Relaxed structures: amorphous SiO2/HfO2 with an oxide layer of 50% Ba and 50% Ti

Each slab has the added oxide between SiO2 below and HfO2 above. Learned potentials melted, quenched and relaxed it. DFT then relaxed only its middle, for up to 12 steps.

A slab (Ba4Hf24O108Si24Ti4), relaxed in r2SCAN:
164
Lattice="10.5 0 0 0 10.5 0 0 0 29" pbc="T T F"
O 8.869 8.301 5.187
O 10.175 5.834 5.308
O 0.759 0.532 5.444
O 6.502 7.397 5.434
O 6.655 10.052 5.437
O 0.396 3.266 5.49
O 6.299 2.237 5.573
O 8.28 4 5.588
O 0.887 8.255 5.749
Si 7.415 8.677 5.831
Si 10.03 7.358 5.875
Si 9.808 4.388 5.982
O 5.803 4.938 5.986
Si 6.811 3.659 6.18
Si 0.844 1.93 6.295
Si 6.358 0.833 6.418
Si 0.954 9.727 6.43
Si 6.037 6.415 6.629
O 2.39 1.992 6.858
O 4.859 0.7 7.134
O 2.43 9.941 7.098
O 7.738 0.859 7.317
O 4.779 7.23 7.271
O 9.678 7.114 7.438
O 10.222 1.77 7.494
O 7.6 8.695 7.473
O 10.159 9.803 7.452
Si 3.263 0.778 7.568
O 9.866 4.404 7.597
O 6.827 3.411 7.776
O 7.197 6.24 7.788
Si 9.21 0.554 7.964
Si 8.287 7.394 8.206
O 2.878 5.903 8.338
O 4.265 3.652 8.595
Si 3.914 7.117 8.614
O 3.16 8.476 9.028
Si 5.859 3.481 9.08
Si 10.429 4.257 9.12
O 3.045 0.62 9.186
O 1.532 3.877 9.193
Si 3.018 4.519 9.209
O 9.132 0.519 9.563
O 4.955 6.955 9.824
O 8.48 7.583 9.771
O 9.58 3.13 9.945
O 6.232 4.774 9.973
O 10.195 5.611 9.984
O 6.141 2.252 10.112
Si 3.027 9.71 10.056
Si 9.472 1.675 10.634
O 3.675 4.845 10.696
Si 5.136 5.668 10.749
Si 9.369 6.726 10.831
O 1.749 9.394 11.021
O 4.259 9.909 11.086
O 0.317 1.314 11.448
O 10.36 7.753 11.582
O 8.219 1.622 11.702
Si 6.614 2.226 11.706
O 8.383 6.079 11.927
Si 1.404 8.132 12.035
O 2.447 6.978 12.112
O 5.467 6.09 12.24
Si 4.258 0.299 12.431
O 5.641 1.136 12.441
O 2.921 1.282 12.559
O 6.71 3.531 12.566
Si 1.324 1.853 12.674
O 1.323 3.443 12.74
O 7.201 8.474 12.913
Ti 7.009 6.82 13.079
Ba 9.109 3.965 13.435
Ba 3.283 5.031 13.421
Ba 9.201 9.979 13.45
O 1.089 8.698 13.581
O 4.243 9.838 13.739
O 0.666 1.21 14.002
O 8.037 6.171 14.579
O 5.559 7.031 14.841
O 1.153 6.287 15.113
Ti 4.69 8.676 15.103
Ti 1.112 8.152 15.348
Ba 2.591 1.265 15.619
O 2.801 8.904 15.828
O 10.053 8.969 15.774
O 2.385 4.057 15.89
O 10.106 4.178 15.897
O 5.93 9.543 15.887
O 6.222 4.498 15.964
Si 1.022 4.933 16.009
Ti 6.917 6.139 15.963
O 7.376 7.521 17.294
O 4.412 2.633 17.581
O 7.96 2.601 17.61
O 1.049 5.287 17.631
O 1.075 7.9 17.556
O 4.467 7.893 17.637
O 7.977 5.15 17.66
O 4.353 10.424 17.749
O 1.076 10.467 17.661
O 0.987 2.721 17.768
Hf 9.868 9.232 17.843
O 8.029 10.184 17.761
Hf 6.166 3.819 17.91
O 4.436 5.146 17.857
Hf 6.166 9.129 17.941
Hf 9.611 3.768 17.961
Hf 2.797 3.859 18.069
Hf 2.771 9.071 18.06
O 9.602 7.656 19.116
Hf 7.953 1.21 19.178
Hf 4.473 1.272 19.229
Hf 0.934 6.55 19.227
Hf 7.877 6.503 19.171
Hf 0.974 1.298 19.251
Hf 4.486 6.551 19.25
O 6.215 2.358 19.402
O 2.761 2.397 19.513
O 9.665 2.357 19.46
O 2.699 7.639 19.5
O 6.219 7.691 19.513
O 6.257 5.106 19.626
O 9.754 5.121 19.601
O 6.202 10.368 19.632
O 9.815 10.355 19.62
O 2.604 5.13 19.683
O 2.679 10.356 19.695
O 0.954 1.012 21.327
O 4.458 1.008 21.326
O 7.962 1.011 21.33
O 0.958 6.263 21.339
O 4.46 6.258 21.335
O 7.965 6.26 21.334
O 0.961 3.736 21.535
O 4.457 3.731 21.524
O 7.963 3.734 21.529
O 0.962 8.983 21.527
O 4.463 8.981 21.521
O 7.966 8.983 21.524
Hf 2.71 4.85 21.822
Hf 6.21 4.849 21.816
Hf 9.712 4.852 21.823
Hf 2.712 10.098 21.806
Hf 6.214 10.098 21.81
Hf 9.713 10.102 21.813
Hf 0.959 2.26 22.917
Hf 4.458 2.26 22.912
Hf 7.96 2.263 22.916
Hf 0.962 7.516 22.922
Hf 4.463 7.514 22.916
Hf 7.965 7.514 22.917
O 2.708 0.967 23.277
O 6.209 0.967 23.283
O 9.71 0.97 23.287
O 2.712 3.409 23.349
O 6.207 3.409 23.339
O 9.709 3.411 23.349
O 2.712 6.221 23.293
O 6.215 6.219 23.287
O 9.711 6.222 23.297
O 2.715 8.664 23.34
O 6.213 8.661 23.338
O 9.713 8.666 23.344

A slab (Ba4Hf24O108Si24Ti4), relaxed in r2SCAN:
164
Lattice="10.5 0 0 0 10.5 0 0 0 29" pbc="T T F"
O 4.819 0.511 5.185
O 2.461 5.691 5.349
O 5.513 8.206 5.337
O 10.147 10.12 5.425
O 2.208 0.648 5.513
O 3.628 3.132 5.539
O 5.112 5.533 5.526
O 7.657 6.452 5.49
O 1.726 8.403 5.452
O 7.354 10.024 5.453
O 10.402 6.494 5.719
Si 5.764 9.775 5.78
Si 3.611 1.467 5.862
Si 6.106 6.777 5.929
Si 1.202 9.896 5.932
Si 3.704 4.766 5.952
Si 1.471 6.856 5.986
Si 8.765 9.824 6.27
Si 8.962 6.721 6.461
O 8.879 8.307 6.866
O 5.441 9.821 7.387
O 8.666 0.412 7.459
O 3.866 1.414 7.462
O 6.324 6.992 7.534
O 1.096 9.805 7.536
O 8.414 3.063 7.607
O 3.632 4.993 7.572
O 1.766 6.825 7.595
O 8.94 5.704 7.74
Si 5.03 0.634 8.279
O 6.371 1.542 8.329
Si 7.987 1.631 8.256
Si 3.048 6.274 8.417
Si 8.961 4.293 8.537
O 4.09 7.516 8.615
O 0.324 1.402 8.91
O 0.04 3.918 8.898
Si 5.655 7.259 8.948
Si 0.988 10.432 9.033
O 8.409 1.281 9.739
O 4.793 10.483 9.743
O 7.981 4.34 9.842
O 5.797 5.874 9.771
O 6.31 8.428 9.843
O 10.467 9.393 9.783
O 2.309 0.269 9.935
Si 0.438 2.694 9.867
O 2.708 6.094 10.021
O 10.037 6.622 10.339
O 1.924 2.808 10.479
Si 6.831 5.113 10.723
Si 0.072 8.125 10.76
Si 5.293 9.312 10.782
Si 2.708 1.434 11.082
O 4.271 2.038 11.153
O 9.919 2.629 11.2
O 4.131 8.256 11.243
Si 8.623 1.62 11.255
Si 2.907 7.145 11.322
O 1.587 8.142 11.296
O 5.905 4.115 11.589
O 7.646 6.164 11.659
O 7.104 1.939 11.802
Si 9.247 6.462 11.81
Si 5.562 2.581 11.997
O 9.561 8.111 12.095
O 6.027 9.956 12.072
O 8.961 0.308 12.152
O 2.068 1.072 12.474
O 2.888 6.341 12.685
O 9.864 5.554 12.933
Ba 1.537 4.067 12.989
Ti 7.425 0.144 13.187
O 5.274 2.293 13.539
Ba 0.613 9.74 13.901
O 8.001 1.456 14.309
O 7.633 9.253 14.359
O 3.62 4.208 14.792
Ba 8.487 6.485 15.112
Ti 4.504 2.817 15.172
O 3.049 1.601 15.344
Ba 3.113 6.734 15.295
O 0.939 3.34 15.452
O 0.368 7.665 15.594
O 8.992 4.101 15.85
O 5.554 7.801 15.818
Hf 7.857 2.55 15.933
O 6.148 3.67 15.852
Ti 6.524 9.314 15.86
O 0.717 0.646 16.05
O 6.033 0.57 16.023
Si 1.637 1.981 15.98
Hf 0.061 4.19 17.234
O 9.432 2.063 17.384
O 1.624 5.661 17.445
O 9.626 6.005 17.423
O 2.271 8.687 17.368
O 7.45 8.884 17.357
O 4.382 2.504 17.454
O 4.401 5.809 17.526
O 1.572 2.377 17.611
O 6.971 5.829 17.646
Hf 0.509 7.614 17.584
O 10.024 9.471 17.736
O 6.934 2.368 17.8
O 4.89 9.377 17.844
Hf 5.653 4.185 17.933
Ti 0.215 0.626 18.018
Hf 5.495 0.787 18.044
Hf 5.638 7.447 17.978
O 9.457 4.059 19.03
Hf 2.963 2.49 19.13
Hf 2.89 5.784 19.09
Hf 8.38 5.872 19.113
Hf 3.105 9.207 19.068
Hf 8.351 2.365 19.216
Hf 8.439 9.269 19.17
O 3.981 0.7 19.332
O 9.485 7.583 19.32
O 1.509 0.438 19.38
O 4.191 4.1 19.384
O 4.183 7.478 19.394
O 6.87 0.467 19.517
O 9.413 0.632 19.455
O 1.649 7.51 19.546
O 1.659 4.071 19.6
O 6.927 4.096 19.6
O 6.942 7.605 19.581
O 2.774 2.3 21.222
O 8.027 2.3 21.24
O 2.77 5.799 21.221
O 8.022 5.804 21.239
O 2.775 9.313 21.223
O 8.031 9.31 21.24
O 0.244 2.3 21.426
O 5.501 2.303 21.432
O 0.242 5.799 21.423
O 5.496 5.804 21.426
O 0.247 9.302 21.428
O 5.502 9.305 21.431
Hf 1.362 0.552 21.708
Hf 6.616 0.553 21.725
Hf 1.358 4.05 21.706
Hf 6.612 4.053 21.722
Hf 1.357 7.551 21.704
Hf 6.611 7.553 21.723
Hf 4.021 2.302 22.813
Hf 9.279 2.298 22.823
Hf 4.02 5.802 22.81
Hf 9.276 5.798 22.822
Hf 4.024 9.305 22.811
Hf 9.281 9.3 22.823
O 10.428 0.549 23.243
O 2.731 0.557 23.183
O 5.171 0.552 23.245
O 7.985 0.553 23.201
O 10.424 4.049 23.24
O 2.727 4.053 23.179
O 5.167 4.055 23.24
O 7.981 4.051 23.196
O 10.424 7.547 23.238
O 2.728 7.554 23.173
O 5.166 7.553 23.241
O 7.981 7.553 23.196

A slab (Ba4Hf24O108Si24Ti4), relaxed in r2SCAN:
164
Lattice="10.5 0 0 0 10.5 0 0 0 29" pbc="T T F"
O 3.666 2.724 5.133
O 3.032 5.545 5.056
O 1.016 7.548 5.09
O 10.329 9.98 5.281
O 8.821 7.913 5.357
O 4.324 0.111 5.517
O 6.169 8.656 5.481
O 1.853 0.997 5.664
O 6.963 6.157 5.721
Si 2.386 6.914 5.738
O 3.54 8.05 5.718
O 9.912 2.078 5.777
Si 3.625 4.202 5.822
Si 10.304 8.427 5.759
Si 3.38 1.358 5.984
Si 7.364 7.682 6.024
Si 0.332 0.782 6.1
Si 4.714 9.126 6.062
O 7.902 3.769 6.209
O 5.187 4.408 6.19
O 10.488 4.592 6.501
Si 9.413 3.357 6.645
Si 6.7 4.818 6.567
O 2.556 3.998 7.046
O 1.871 6.428 7.222
O 10.494 8.426 7.389
Si 1.29 4.928 7.457
O 3.558 1.579 7.591
O 7.48 7.823 7.624
O 0.295 0.471 7.703
O 4.841 9.188 7.663
O 9.469 2.91 8.205
O 6.757 5.049 8.178
Si 10.331 9.633 8.479
O 4.723 3.605 8.805
Si 4.213 2.139 8.939
O 0.798 4.652 8.996
Si 7.651 8.343 9.133
O 8.868 9.449 9.16
Si 5.01 9.778 9.157
O 5.217 0.879 9.336
Si 9.974 3.76 9.492
O 0.966 9.365 9.597
Si 7.307 5.399 9.701
O 6.346 9.083 9.738
O 7.818 6.954 9.921
O 3.666 9.255 9.892
O 8.72 4.611 9.988
O 3.062 2.21 10.122
Ba 3.741 5.015 10.54
Si 2.217 9.354 10.596
O 10.419 2.825 10.718
O 6.235 4.993 10.808
O 2.166 0.182 11.51
Si 2.972 1.592 11.631
O 2.105 8.039 11.566
Si 0.316 2.629 12.284
Ba 6.585 2.813 12.346
O 4.358 1.494 12.363
O 1.939 2.658 12.378
O 10.285 1.165 12.724
O 10.123 3.775 13.19
Si 1.865 8.317 13.169
O 0.462 9.14 13.276
O 3.134 9.098 13.816
Si 0.149 0.102 13.89
O 4.964 3.64 14.041
O 1.886 7.007 14.101
O 6.83 10.406 14.404
O 8.249 2.534 14.494
Si 9.275 3.812 14.62
O 8.493 5.214 14.782
O 1.359 0.594 14.905
Ba 4.124 1.089 15.011
O 4.331 6.102 14.962
O 9.469 10.494 14.976
O 7.378 7.601 15.087
Ti 3.555 7.74 15.139
Si 4.608 4.534 15.305
Si 6.644 9.037 15.308
O 5.053 8.773 15.479
Ti 7.822 1.07 15.65
O 10.29 3.728 15.867
Ba 0.265 6.658 16.139
O 3.425 3.843 16.196
O 6.041 4.673 16.249
Ti 7.374 6.044 16.181
O 6.49 1.94 16.476
Hf 0.321 0.429 16.655
O 2.668 7.979 16.704
O 7.16 9.687 16.706
O 9.205 1.576 16.94
O 9.99 9.144 17.197
O 8.735 5.33 17.5
O 6.92 6.994 17.672
O 1.16 2.127 17.75
Hf 6.016 3.274 17.933
Hf 9.872 3.406 17.857
O 4.345 2.115 17.967
O 1.082 4.732 18.146
Hf 2.819 3.49 18.2
O 4.661 10.106 18.162
O 1.578 10.204 18.154
O 4.512 4.68 18.386
Hf 3.107 8.838 18.528
Hf 6.475 9.04 18.526
O 7.958 3.179 18.585
O 8.169 10.418 18.804
Ti 9.51 8.957 18.943
O 10.229 7.199 19.003
O 4.909 7.802 19.074
Hf 8.153 6.061 19.409
O 2.559 7.202 19.547
O 7.962 8.044 19.628
Hf 4.535 0.963 19.735
O 9.971 2.106 19.704
Hf 1.193 0.983 19.752
O 6.1 2.272 19.819
Hf 1.031 5.905 19.812
Hf 4.465 6.037 19.817
Hf 8.013 1.5 19.895
O 2.784 2.181 19.888
O 6.405 5.28 20.121
O 2.784 4.786 20.25
O 9.731 4.918 20.211
O 10.251 9.948 20.27
O 2.913 10.074 20.265
O 6.177 10.178 20.285
O 1.089 0.835 21.91
O 4.596 0.837 21.905
O 8.099 0.831 21.914
O 1.085 6.082 21.91
O 4.594 6.082 21.906
O 8.091 6.081 21.91
O 1.089 3.558 22.099
O 4.592 3.561 22.099
O 8.09 3.554 22.099
O 1.093 8.81 22.102
O 4.597 8.812 22.09
O 8.099 8.807 22.101
Hf 2.84 4.678 22.392
Hf 6.343 4.678 22.393
Hf 9.838 4.677 22.392
Hf 2.846 9.929 22.388
Hf 6.35 9.93 22.388
Hf 9.846 9.93 22.399
Hf 1.091 2.093 23.491
Hf 4.593 2.095 23.488
Hf 8.092 2.093 23.494
Hf 1.09 7.344 23.491
Hf 4.593 7.347 23.483
Hf 8.092 7.342 23.492
O 2.848 0.805 23.856
O 6.344 0.806 23.858
O 9.847 0.804 23.871
O 2.841 3.246 23.919
O 6.341 3.247 23.923
O 9.84 3.245 23.919
O 2.841 6.058 23.856
O 6.343 6.056 23.862
O 9.84 6.053 23.862
O 2.846 8.496 23.913
O 6.341 8.497 23.914
O 9.843 8.495 23.927

A slab (Ba4Hf24O108Si24Ti4), relaxed in r2SCAN:
164
Lattice="10.5 0 0 0 10.5 0 0 0 29" pbc="T T F"
O 9.397 2.346 5.043
O 0.727 4.237 5.077
O 8.346 4.826 5.05
Si 9.644 3.925 5.445
O 1.41 1.772 5.513
O 10.32 10.194 5.534
O 3.377 3.662 5.72
O 6.551 6.678 5.657
Si 10.37 1.303 5.829
Si 1.814 3.294 5.923
O 2.364 9.515 6.038
Si 7.235 5.285 6.167
O 6.019 4.172 6.312
O 4.699 8.564 6.262
Si 0.819 9.331 6.489
O 4.219 6.012 6.582
Si 5.361 7.169 6.649
Si 4.443 4.417 6.704
O 0.429 7.787 6.817
O 9.6 4.135 7.032
Si 3.451 9.07 7.166
O 9.992 1.498 7.411
O 1.483 3.366 7.521
O 7.773 5.666 7.676
O 2.749 7.837 8.004
O 0.869 9.965 7.989
O 4.112 3.984 8.229
Si 0.24 4.218 8.15
Si 1.226 7.245 8.166
O 5.928 7.349 8.177
O 4.053 10.207 8.169
O 0.948 5.666 8.262
Si 10.428 0.563 8.664
Si 7.089 6.441 8.921
O 6.556 0.136 9.039
O 9.201 10.261 9.421
O 9.945 4.098 9.533
O 0.671 7.917 9.541
Si 4.997 10.369 9.452
O 0.914 1.398 9.617
O 8.435 2.06 9.601
O 8.264 7.283 9.65
Si 3.552 4.349 9.72
Si 7.864 0.571 9.882
O 2.082 3.667 10.015
O 6.5 5.455 10.13
O 3.518 5.927 10.072
O 4.397 1.169 10.163
O 4.879 9.173 10.526
Si 9.215 3.109 10.555
Si 1.362 2.428 10.757
O 4.471 3.584 10.83
Si 0.797 8.398 11.083
Si 8.392 7.477 11.273
Si 4.117 2.13 11.395
O 8.036 3.658 11.443
O 7.423 0.551 11.453
O 10.462 2.695 11.546
Si 7.101 4.957 11.593
Si 3.211 6.453 11.62
O 7.083 8.348 11.63
O 1.044 9.906 11.601
O 2.052 7.568 11.66
O 9.829 8.016 11.73
O 2.508 1.872 11.832
Si 5.51 8.565 11.893
O 8.151 6.089 12.057
O 4.606 7.243 12.219
O 2.809 5.237 12.517
O 4.995 1.761 12.675
O 6.171 4.471 12.839
Ti 6.493 0.805 12.966
O 5.563 9.634 13.143
Ti 1.671 0.225 13.222
O 7.389 2.098 13.843
O 0.424 0.906 14.13
Si 6.846 3.636 14.15
O 2.4 9.499 14.259
O 8.033 4.566 14.664
Ba 3.893 5.294 14.675
O 8.073 7.747 14.719
O 5.626 3.447 15.164
O 2.922 2.689 15.438
Ba 0.237 3.613 15.461
Ba 0.224 8.119 15.479
Ti 7.744 6.322 15.585
Ba 4.615 8.857 15.563
O 1.968 6.007 16.075
O 5.904 6.331 16.066
O 5.363 0.861 16.199
Ti 4.409 2.542 16.29
O 9.422 5.998 16.282
O 4.413 4.188 17.514
O 3.734 9.715 17.833
O 0.449 1.863 17.909
O 0.421 4.577 17.911
O 7.527 4.631 17.915
O 7.549 7.13 17.91
O 0.462 9.857 17.86
O 7.575 9.874 17.862
O 3.888 1.761 18.046
O 7.575 1.859 18
Hf 2.082 5.915 18.029
O 3.962 6.937 17.988
O 0.462 7.179 18.034
Hf 5.782 5.804 18.106
Hf 5.889 0.584 18.177
Hf 9.237 5.803 18.308
Hf 2.181 0.494 18.38
Hf 9.241 0.568 18.378
O 2.363 4.353 19.429
Hf 3.945 8.387 19.449
Hf 7.467 8.456 19.437
Hf 0.523 3.23 19.453
Hf 4.051 3.251 19.454
Hf 7.484 3.277 19.471
Hf 0.471 8.494 19.54
O 5.691 9.573 19.539
O 5.721 4.399 19.705
O 9.256 4.322 19.764
O 2.191 9.646 19.828
O 9.225 9.633 19.772
O 2.184 1.837 19.936
O 5.76 1.836 19.863
O 9.284 1.819 19.944
O 2.207 7.119 19.908
O 5.764 7.088 19.861
O 9.222 7.111 19.944
O 0.481 2.994 21.59
O 3.987 2.99 21.587
O 7.487 2.992 21.588
O 0.48 8.245 21.602
O 3.986 8.242 21.599
O 7.488 8.244 21.601
O 0.488 0.466 21.788
O 3.989 0.463 21.785
O 7.49 0.464 21.788
O 0.489 5.719 21.795
O 3.989 5.717 21.791
O 7.491 5.717 21.793
Hf 2.239 1.579 22.071
Hf 5.74 1.578 22.071
Hf 9.238 1.582 22.073
Hf 2.239 6.831 22.085
Hf 5.741 6.83 22.084
Hf 9.239 6.835 22.088
Hf 0.489 4.243 23.177
Hf 3.989 4.241 23.174
Hf 7.49 4.241 23.176
Hf 0.488 9.498 23.183
Hf 3.989 9.497 23.18
Hf 7.489 9.496 23.182
O 2.238 2.949 23.541
O 5.739 2.948 23.543
O 9.237 2.949 23.548
O 2.24 0.144 23.602
O 5.738 0.144 23.603
O 9.239 0.145 23.605
O 2.243 5.389 23.608
O 5.739 5.388 23.606
O 9.241 5.39 23.609
O 2.236 8.202 23.555
O 5.738 8.201 23.556
O 9.236 8.202 23.563

A slab (Ba4Hf24O108Si24Ti4), relaxed in r2SCAN:
164
Lattice="10.5 0 0 0 10.5 0 0 0 29" pbc="T T F"
O 6.332 1.3 5.037
O 9.19 0.723 5.058
O 3.861 0.31 5.2
O 1.359 10.039 5.283
O 3.289 8.157 5.464
O 3.444 5.372 5.616
Si 7.74 1.018 5.811
Si 2.856 9.693 5.846
Si 10.483 0.13 5.929
Si 4.929 1.329 5.891
O 4.402 2.863 5.971
Si 3.821 6.833 6.243
O 5.456 6.79 6.26
O 7.414 4.981 6.53
O 1.947 3.514 6.616
Si 3.469 4.04 6.566
O 8.003 7.577 6.626
O 7.447 10.14 6.593
O 0.426 1.409 6.799
O 7.867 2.301 6.798
O 9.841 3.925 6.764
O 9.927 9.384 6.802
Si 6.879 6.454 6.955
Si 0.567 2.962 7.19
Si 8.284 3.799 7.226
Si 8.409 9.022 7.231
O 5.157 0.792 7.424
O 3.045 9.826 7.476
O 3.082 6.84 7.721
O 3.98 4.497 8.071
O 5.314 8.679 8.244
Si 4.472 10.071 8.25
O 6.716 6.516 8.574
O 0.556 2.949 8.808
O 8.104 3.951 8.817
O 8.279 9.181 8.823
O 3.164 2.426 9.272
Si 2.837 7.07 9.303
Si 4.252 3.638 9.425
Si 5.732 7.569 9.368
O 5.766 3.239 9.563
O 2.121 8.505 9.655
Si 1.643 2.31 9.822
O 4.017 10.365 9.775
O 1.918 5.915 10.032
O 4.332 7.017 9.966
Si 7.275 3.553 10.128
O 1.516 0.72 10.229
Si 2.555 9.92 10.335
Si 8.148 8.602 10.364
O 6.553 8.289 10.546
O 8.888 7.171 10.669
O 3.837 4.407 10.798
O 7.785 2.343 10.972
O 1.523 3.33 11.13
O 7.316 4.941 11.052
Si 2.307 4.796 11.155
O 8.616 9.702 11.449
Si 8.409 5.982 11.718
O 2.658 9.671 11.918
O 9.562 5.14 12.45
O 2.168 5.353 12.682
O 7.554 6.731 12.91
Si 8.541 10.374 12.937
O 3.681 7.461 13.087
O 7.021 0.459 13.212
O 9.582 1.051 13.216
Ba 7.851 3.092 13.214
Si 3.292 9.018 13.299
Ba 1.61 1.276 13.383
O 4.678 9.823 13.48
O 4.925 2 13.641
O 4.541 4.99 13.685
Si 3.307 6.031 13.701
Si 5.588 0.551 13.962
O 8.754 9.2 14.064
O 2.182 9.333 14.378
Ti 7.917 7.591 14.453
Ba 0.235 5.024 14.678
Ti 4.587 3.541 14.782
O 2.813 2.971 15.123
O 2.582 6.141 15.156
O 9.218 6.838 15.343
O 6.357 3.393 15.444
O 6.414 7.775 15.514
O 5.792 0.436 15.572
O 1.246 1.088 15.99
Ba 0.352 9.066 16.085
O 4.403 4.561 16.415
Ti 2.26 2.211 16.789
Hf 2.88 5.73 17.219
Hf 6.164 3.888 17.346
O 1.612 4.109 17.338
Ti 5.761 0.358 17.368
Hf 6.229 7.711 17.405
O 6.868 5.739 17.489
O 1.395 7.075 17.509
O 3.939 1.626 17.581
O 4.653 9.221 17.642
O 7.162 9.656 17.738
O 6.769 1.9 17.841
O 4.46 6.734 18.277
O 8.093 7.563 18.42
O 1.065 1.969 18.474
O 8.093 3.862 18.478
O 4.611 3.985 18.85
O 0.852 9.375 18.78
Hf 8.113 5.716 19.246
Hf 0.987 3.93 19.349
O 2.351 5.559 19.42
O 10.201 5.599 19.408
Hf 0.964 7.36 19.448
O 5.521 0.391 19.46
O 9.063 0.407 19.52
Hf 4.322 2.05 19.622
Hf 7.972 2.163 19.581
Hf 7.998 9.176 19.617
Hf 4.245 9.319 19.583
Hf 0.866 0.531 19.776
O 2.918 0.351 19.909
Hf 4.478 5.655 19.985
O 9.807 2.938 20.233
O 6.39 5.58 20.199
O 6.104 8.455 20.175
O 6.204 2.736 20.319
O 2.613 3.046 20.287
O 2.764 8.06 20.25
O 9.657 8.203 20.282
O 0.94 1.581 21.844
O 4.437 1.582 21.846
O 7.939 1.581 21.845
O 0.941 6.832 21.848
O 4.438 6.831 21.849
O 7.936 6.833 21.849
O 0.937 4.103 22.037
O 4.438 4.103 22.041
O 7.939 4.103 22.04
O 0.938 9.352 22.039
O 4.441 9.355 22.038
O 7.937 9.353 22.043
Hf 2.687 2.985 22.33
Hf 6.188 2.986 22.33
Hf 9.688 2.985 22.329
Hf 2.689 8.236 22.332
Hf 6.187 8.234 22.335
Hf 9.688 8.235 22.334
Hf 0.939 0.32 23.426
Hf 4.44 0.32 23.427
Hf 7.939 0.319 23.428
Hf 0.939 5.569 23.427
Hf 4.437 5.569 23.43
Hf 7.938 5.569 23.428
O 2.687 1.609 23.802
O 6.189 1.603 23.797
O 9.688 1.605 23.798
O 2.688 6.859 23.805
O 6.185 6.854 23.805
O 9.688 6.856 23.802
O 2.685 4.418 23.856
O 6.189 4.414 23.859
O 9.689 4.416 23.857
O 2.689 9.669 23.855
O 6.187 9.663 23.864
O 9.689 9.665 23.86

A slab (Ba4Hf24O108Si24Ti4), relaxed in r2SCAN:
164
Lattice="10.5 0 0 0 10.5 0 0 0 29" pbc="T T F"
O 3.067 4.83 5.107
O 5.625 4.54 5.227
O 4.667 7.1 5.175
O 2.52 8.545 5.302
O 5.421 1.825 5.487
O 1.335 2.779 5.516
Si 4.436 5.567 5.621
O 0.04 7.7 5.636
O 4.965 9.688 5.619
O 0.708 10.421 5.559
O 9.241 5.176 5.747
Si 4.02 8.399 5.911
O 3.071 0.876 6.008
O 7.597 3.036 5.986
Si 1.106 8.886 6.019
Si 1.522 1.25 6.122
Si 5.995 3.208 6.091
Si 2.011 4.146 6.149
Si 4.64 0.647 6.253
Si 10.241 6.297 6.415
O 1.077 5.396 6.603
Si 8.636 4.002 6.716
O 4.352 5.691 7.242
O 9.753 3.099 7.458
O 2.792 3.655 7.502
O 3.855 8.33 7.541
O 5.402 3.393 7.616
O 1.316 8.785 7.646
O 1.115 1.322 7.667
O 5.012 0.699 7.837
O 9.558 6.74 7.834
O 7.817 4.798 7.873
Si 4.153 4.334 8.101
Si 10.461 2.067 8.475
Si 2.661 8.774 8.563
Si 8.626 5.834 8.802
O 9.36 1.017 8.922
O 3.203 10.115 9.235
Si 4.813 10.382 9.209
O 7.522 6.912 9.351
O 5.802 9.11 9.353
O 0.788 2.731 9.695
O 4.116 4.684 9.653
O 8.361 9.355 9.838
O 2.271 7.881 9.887
O 9.329 5.079 10.072
Si 7.105 8.316 10.077
Si 8.642 0.379 10.2
O 7.367 1.299 10.527
O 4.865 0.775 10.561
O 5.792 3.204 11.038
Si 4.515 4.176 11.134
Si 6.006 1.624 11.336
Ti 1.561 2.738 11.311
O 0.529 6.581 11.306
Si 1.549 7.838 11.355
O 9.552 0.651 11.512
Si 10.094 5.302 11.491
O 6.801 8.158 11.601
O 3.24 3.32 11.668
O 0.674 9.162 11.761
O 0.407 3.964 11.983
O 1.531 1.137 12.132
O 4.818 5.378 12.155
Si 0.289 0.092 12.418
O 2.588 7.674 12.572
O 9.078 5.399 12.77
Ba 4.989 9.136 12.769
O 6.039 1.224 12.873
Ba 8.435 2.579 13.467
Si 5.493 5.266 13.648
O 10.29 0.357 13.912
O 6.402 4.001 13.867
O 6.18 6.728 13.895
Si 9.558 5.673 14.326
O 0.526 6.315 14.403
Hf 2.091 7.618 14.587
O 4.296 5.161 14.793
O 8.592 6.893 14.848
O 4.05 8.01 14.891
O 7.047 9.072 14.852
Ba 4.461 2.417 15.005
Si 7.103 7.468 14.994
O 1.567 9.352 15.06
O 9.381 4.38 15.293
Hf 0.549 0.285 15.951
O 9.275 1.617 15.984
Hf 7.888 10.468 16.08
O 6.528 1.521 16.224
O 2.138 1.588 16.23
Hf 4.402 6.606 16.201
O 2.432 6.84 16.528
O 6.485 7.014 16.458
O 9.557 9.509 16.469
Ti 9.103 3.209 17.071
Ba 9.84 6.802 17.199
O 4.409 2.693 17.808
O 8.085 4.733 17.799
O 7.206 10.126 17.868
O 1.156 0.039 18.012
O 4.562 5.435 18
O 4.374 0.205 18.065
O 0.023 3.178 18.11
O 4.453 7.867 18.091
Hf 2.713 1.409 18.163
Hf 6.08 1.466 18.254
O 1.181 5.415 18.272
O 8.085 2.288 18.442
Hf 6.3 6.838 18.624
Hf 2.548 6.895 18.672
O 8.141 7.625 18.782
O 0.786 8.003 18.791
O 2.453 3.016 19.419
Hf 4.311 4.022 19.447
Ti 0.9 4.237 19.522
Hf 7.831 3.949 19.634
Hf 4.439 9.378 19.612
Hf 7.89 9.386 19.637
Ti 1.065 9.554 19.646
O 6.014 2.929 19.735
O 2.682 0.281 20.048
O 6.32 5.398 20.016
O 6.094 8.223 20.001
O 2.78 8.332 20.03
O 9.75 10.2 20.029
O 6.218 0.238 20.061
O 9.698 4.893 20.083
O 2.821 5.459 20.109
O 0.968 4.197 21.727
O 4.465 4.195 21.729
O 7.965 4.196 21.727
O 0.967 9.447 21.725
O 4.465 9.445 21.726
O 7.967 9.446 21.724
O 0.968 1.474 21.92
O 4.467 1.473 21.921
O 7.966 1.473 21.919
O 0.967 6.724 21.921
O 4.467 6.722 21.924
O 7.968 6.723 21.919
Hf 2.716 0.36 22.21
Hf 6.216 0.36 22.209
Hf 9.717 0.361 22.209
Hf 2.716 5.609 22.212
Hf 6.217 5.609 22.212
Hf 9.717 5.61 22.211
Hf 0.968 2.945 23.31
Hf 4.467 2.945 23.311
Hf 7.967 2.945 23.31
Hf 0.967 8.197 23.31
Hf 4.468 8.195 23.311
Hf 7.968 8.196 23.308
O 2.718 1.798 23.735
O 6.217 1.8 23.734
O 9.716 1.798 23.733
O 2.714 4.24 23.687
O 6.216 4.241 23.686
O 9.717 4.239 23.683
O 2.717 7.049 23.736
O 9.717 7.049 23.735
O 6.218 7.051 23.734
O 2.715 9.491 23.684
O 6.218 9.491 23.683
O 9.715 9.49 23.681
